Relaxed crystal structures

HgAl2Te4 (I-42m), relaxed in r2SCAN+rVV10:
{"group": "I-42m", "cell": {"a": 5.965, "c": 12.53}, "sites": [["Hg", "2a", 0, 0, 0], ["Al", "4d", 0, 0.5, 0.25], ["Te", "8i", 0.2794, 0.2794, 0.124]]}

AlSiTe3 (R-3), relaxed in r2SCAN+rVV10:
{"group": "R-3", "cell": {"a": 6.862, "c": 21.314}, "sites": [["Al", "6c", 0, 0, 0.3336], ["Si", "6c", 0, 0, 0.0536], ["Te", "18f", -0.0013, 0.3541, 0.0829]]}

Ga2AlTe3 (Cm), relaxed in r2SCAN+rVV10:
{"group": "Cm", "cell": {"a": 17.706, "b": 4.088, "c": 10.592, "beta": 105.45}, "sites": [["Ga", "2a", 0.141, 0, 0.916], ["Ga", "2a", 0.8595, 0, 0.083], ["Al", "2a", 0.2419, 0, 0.7951], ["Ga", "2a", 0.7575, 0, 0.197], ["Ga", "2a", 0.5612, 0, 0.5833], ["Al", "2a", 0.4342, 0, 0.4139], ["Te", "2a", 0.5432, 0, 0.8276], ["Te", "2a", 0.4571, 0, 0.1741], ["Te", "2a", 0.1543, 0, 0.5516], ["Te", "2a", 0.844, 0, 0.4469], ["Te", "2a", 0.1591, 0, 0.1739], ["Te", "2a", 0.8416, 0, 0.826]]}

GaAlTe2 (Cm), relaxed in r2SCAN+rVV10:
{"group": "Cm", "cell": {"a": 17.822, "b": 4.088, "c": 10.631, "beta": 106.01}, "sites": [["Al", "2a", 0.136, 0, 0.921], ["Ga", "2a", 0.8582, 0, 0.0834], ["Al", "2a", 0.2413, 0, 0.8032], ["Ga", "2a", 0.7574, 0, 0.1977], ["Ga", "2a", 0.5613, 0, 0.5839], ["Al", "2a", 0.4335, 0, 0.4161], ["Te", "2a", 0.5407, 0, 0.8277], ["Te", "2a", 0.4553, 0, 0.1772], ["Te", "2a", 0.154, 0, 0.5568], ["Te", "2a", 0.8439, 0, 0.4484], ["Te", "2a", 0.159, 0, 0.1792], ["Te", "2a", 0.8409, 0, 0.8281]]}
